Relaxed point defects in CdZnMg2Te4 (P-42m)

Each is one defect in a periodic cell, named by the atoms that it adds and removes. Nearby atoms may have rearranged, and its site needn't be the most stable one. Unless it was free, the lattice is the bulk crystal's, which may come from another functional.

One Te vacancy (Cd8Mg16Te31Zn8), relaxed in r2SCAN+rVV10:
63
Lattice="-12.7493 0 0 -12.7493 -12.7493 0 6.3746 6.3746 12.7179" pbc="T T T"
Zn -3.128 -3.128 0.023
Cd -12.768 -6.344 0.057
Cd -6.344 -0.019 0.057
Cd -12.243 -12.243 0.851
Te -1.581 -1.581 1.526
Te -17.428 -11.089 1.56
Te -14.33 -8.131 1.579
Te -8.02 -8.02 1.555
Te -11.089 -4.679 1.56
Te -4.684 -4.684 1.571
Te -8.131 -1.581 1.579
Mg -12.659 -9.93 2.975
Mg -9.93 0.09 2.975
Mg -19.146 -9.643 3.173
Mg -15.915 -6.434 3.164
Mg -9.643 -6.397 3.173
Mg -12.822 -3.194 3.179
Mg -6.434 -3.165 3.164
Mg -3.194 -0.073 3.179
Te -11.156 -8.192 4.673
Te -8.192 1.593 4.673
Te -17.501 -8.065 4.77
Te -14.426 -4.762 4.821
Te -8.065 -4.752 4.77
Te -11.122 -1.679 4.786
Te -4.762 -1.677 4.821
Te -1.679 1.627 4.786
Zn -15.956 -9.568 6.336
Cd -12.734 -6.47 6.318
Zn -9.568 -3.206 6.336
Cd -6.47 0.015 6.318
Zn 3.168 3.168 6.322
Cd -6.401 -6.401 6.353
Zn -3.217 -3.217 6.359
Cd -0.024 -0.024 6.361
Te -14.442 -8.055 7.925
Te -8.062 -8.062 7.914
Te -11.035 -4.802 7.895
Te -4.74 -4.74 7.919
Te -8.055 -1.692 7.925
Te -1.686 -1.686 7.926
Te 1.649 1.649 7.912
Te -4.802 1.714 7.895
Mg -12.69 -3.218 9.467
Mg -9.563 0 9.542
Mg -3.218 0.059 9.467
Mg 0 3.186 9.542
Mg -16.02 -6.433 9.568
Mg -9.447 -6.347 9.646
Mg -6.433 -3.271 9.568
Mg -6.347 3.302 9.646
Te -14.365 -4.76 11.105
Te -4.76 -1.615 11.105
Te -11.076 -1.693 11.16
Te -8.03 1.668 11.167
Te -1.693 1.674 11.16
Te 1.668 4.72 11.167
Te -7.835 -4.827 11.379
Te -4.827 4.914 11.379
Zn -2.815 -2.815 12.293
Zn -9.485 -3.227 12.671
Cd 0.048 0.048 12.698
Zn -3.227 3.264 12.671
